Relaxed structures: Fm-3m Cu(110) on Fm-3m HfO2(110)

6 cells of Cu(110) on 3 of HfO2(110), with [1-11] along [1-1-2]; the film is strained by −0.2% and −0.2% in the plane and +0.4% along its normal. The learned potential PET-MAD placed the film on the substrate, for up to three pairs of terminations. DFT then relaxed up to 6 Å on each side of the interface, with the rest of the substrate held and the rest of the film rigid, and the same atoms of each slab alone.

The interface (Cu60Hf33O66), relaxed in r2SCAN+rVV10:
159
Lattice="3.5624 5.0379 0 -7.1247 5.0379 0 0 0 44.8" pbc="T T F"
O -5.343 3.824 6.841
O -1.781 3.824 6.841
O 1.782 3.824 6.841
O -5.343 6.25 6.843
O -1.781 6.25 6.843
O 1.782 6.25 6.843
Hf -3.561 5.034 7.098
Hf 0.001 5.034 7.098
Hf -3.561 10.072 7.098
Hf -1.779 2.517 8.496
Hf -5.342 7.554 8.496
Hf -1.779 7.554 8.496
O 0.001 1.262 8.668
O -3.56 3.763 8.667
O 0.002 3.763 8.667
O -3.561 6.3 8.668
O 0.001 6.3 8.668
O -3.56 8.801 8.667
O -1.78 1.262 10.448
O -5.343 3.783 10.448
O -1.781 3.783 10.448
O 1.782 3.783 10.448
O -5.343 6.3 10.448
O -1.78 6.3 10.448
Hf -0.001 0 10.52
Hf -3.563 5.038 10.52
Hf -0.001 5.038 10.52
O 0 1.26 12.233
Hf -1.781 2.519 12.233
Hf 1.781 2.519 12.233
O -3.562 3.778 12.233
O 0 3.779 12.233
O -3.562 6.297 12.233
O 0 6.297 12.233
Hf -1.781 7.557 12.233
O -3.562 8.816 12.233
Hf 0 0 14.015
O -1.781 1.259 14.015
O -5.344 3.778 14.015
O -1.781 3.778 14.015
O 1.781 3.779 14.015
Hf -3.562 5.038 14.015
Hf 0 5.038 14.015
O -5.343 6.297 14.015
O -1.781 6.297 14.015
O 0 1.26 15.796
Hf -1.781 2.519 15.796
Hf 1.781 2.519 15.796
O -3.562 3.778 15.796
O 0 3.779 15.796
O -3.562 6.297 15.796
O 0 6.297 15.796
Hf -1.781 7.557 15.796
O -3.562 8.816 15.796
Hf 0 0 17.577
O -1.781 1.259 17.577
O -5.344 3.778 17.577
O -1.781 3.778 17.577
O 1.781 3.779 17.577
Hf -3.562 5.038 17.577
Hf 0 5.038 17.577
O -5.343 6.297 17.577
O -1.781 6.297 17.577
O 0 1.26 19.358
Hf -1.781 2.519 19.358
Hf 1.781 2.519 19.358
O -3.562 3.778 19.358
O 0 3.779 19.358
O -3.562 6.297 19.358
O 0 6.297 19.358
Hf -1.781 7.557 19.358
O -3.562 8.816 19.358
Hf -0.009 0.017 21.102
O -1.768 3.967 21.125
O 1.77 3.994 21.078
Hf -3.555 5.084 21.105
Hf 0.001 5.053 21.093
O -1.831 6.489 21.136
O -1.763 1.449 21.194
O -5.343 3.961 21.208
O -5.31 6.503 21.178
O 0.078 1.108 22.947
O -3.493 3.611 22.949
O -0.1 6.171 22.902
O -3.652 8.655 22.933
Hf -1.751 2.467 23.036
O 0.027 3.638 22.959
O -3.546 6.137 22.977
Hf -1.791 7.526 23.033
Hf -5.346 7.45 23.15
O -5.351 3.837 24.603
Hf -3.543 4.909 24.595
Hf -0.002 5.018 24.563
O 1.759 6.24 24.611
Hf -3.585 9.973 24.571
O -1.735 3.788 24.815
O 1.744 3.796 24.838
O -5.295 6.255 24.839
O -1.792 6.293 24.813
Cu -1.223 3.298 26.737
Cu -2.325 6.739 26.715
Cu 1.338 4.046 26.832
Cu -4.88 6.028 26.81
Cu 0.008 7.528 26.917
Cu -7.111 5.041 27.197
Cu -3.019 4.67 27.907
Cu -0.536 5.37 27.924
Cu -5.3 3.763 28.047
Cu 0.528 2.147 28.132
Cu 1.755 6.286 28.07
Cu -4.067 7.919 28.124
Cu -2.318 6.654 29.249
Cu -1.237 3.393 29.263
Cu 1.223 4.19 29.312
Cu -4.775 5.864 29.296
Cu 0.003 7.544 29.33
Cu -3.557 10.065 29.505
Cu -2.982 4.616 30.546
Cu -1.782 1.275 30.595
Cu 0.584 2.12 30.613
Cu -0.577 5.437 30.55
Cu -4.139 7.928 30.61
Cu -1.775 8.775 30.585
Cu -1.194 3.369 31.818
Cu 1.194 4.197 31.826
Cu -4.752 5.851 31.821
Cu -2.366 6.683 31.815
Cu 0.001 7.545 31.828
Cu -3.56 10.062 31.89
Cu 0.595 2.086 33.097
Cu -2.967 4.605 33.097
Cu -0.593 5.445 33.097
Cu 1.782 6.284 33.097
Cu -4.155 7.964 33.097
Cu -1.78 8.803 33.097
Cu -1.185 3.346 34.336
Cu 1.19 4.186 34.336
Cu -4.748 5.865 34.336
Cu -2.373 6.705 34.336
Cu 0.002 7.544 34.336
Cu -3.56 10.063 34.336
Cu 0.599 2.088 35.575
Cu -2.963 4.607 35.575
Cu -0.588 5.447 35.575
Cu 1.787 6.286 35.575
Cu -4.151 7.966 35.575
Cu -1.776 8.805 35.575
Cu -1.183 3.346 36.873
Cu 1.192 4.186 36.873
Cu -4.746 5.865 36.873
Cu -2.371 6.705 36.873
Cu 0.004 7.544 36.873
Cu -3.558 10.063 36.873
Cu 0.596 2.086 38.012
Cu -2.966 4.605 38.012
Cu -0.591 5.445 38.012
Cu 1.784 6.285 38.012
Cu -4.153 7.964 38.012
Cu -1.778 8.804 38.012

The strained slab of Fm-3m Cu(110) alone (Cu60), relaxed in r2SCAN+rVV10:
60
Lattice="3.5624 5.0379 0 -7.1247 5.0379 0 0 0 25.6" pbc="T T F"
Cu -1.198 3.349 7.225
Cu 1.177 4.189 7.225
Cu 3.551 5.03 7.225
Cu -4.761 5.869 7.225
Cu -2.385 6.708 7.225
Cu -0.011 7.548 7.224
Cu 0.583 2.09 8.361
Cu -2.979 4.609 8.36
Cu -0.604 5.448 8.36
Cu 1.77 6.288 8.36
Cu -4.166 7.968 8.36
Cu -1.792 8.807 8.36
Cu -1.198 3.35 9.672
Cu 1.177 4.189 9.672
Cu 3.551 5.029 9.673
Cu -4.761 5.868 9.672
Cu -2.386 6.707 9.672
Cu -0.011 7.548 9.672
Cu 0.582 2.09 10.913
Cu -2.98 4.608 10.912
Cu -0.605 5.449 10.912
Cu 1.77 6.288 10.912
Cu -4.167 7.967 10.912
Cu -1.793 8.807 10.912
Cu -1.199 3.349 12.168
Cu 1.176 4.189 12.168
Cu 3.55 5.028 12.168
Cu -4.762 5.868 12.168
Cu -2.387 6.707 12.168
Cu -0.012 7.547 12.168
Cu 0.581 2.089 13.424
Cu -2.981 4.608 13.424
Cu -0.606 5.448 13.424
Cu 1.769 6.287 13.424
Cu -4.168 7.967 13.424
Cu -1.794 8.806 13.424
Cu -1.199 3.349 14.664
Cu 1.176 4.189 14.664
Cu 3.551 5.028 14.664
Cu -4.761 5.868 14.664
Cu -2.386 6.708 14.664
Cu -0.011 7.547 14.664
Cu 0.585 2.091 15.902
Cu -2.977 4.61 15.902
Cu -0.602 5.45 15.902
Cu 1.773 6.289 15.902
Cu -4.164 7.969 15.902
Cu -1.789 8.808 15.902
Cu -1.197 3.349 17.2
Cu 1.178 4.189 17.2
Cu 3.553 5.028 17.2
Cu -4.759 5.868 17.2
Cu -2.384 6.708 17.2
Cu -0.01 7.547 17.2
Cu 0.583 2.089 18.339
Cu -2.98 4.608 18.339
Cu -0.605 5.448 18.339
Cu 1.77 6.288 18.339
Cu -4.167 7.967 18.339
Cu -1.792 8.807 18.339
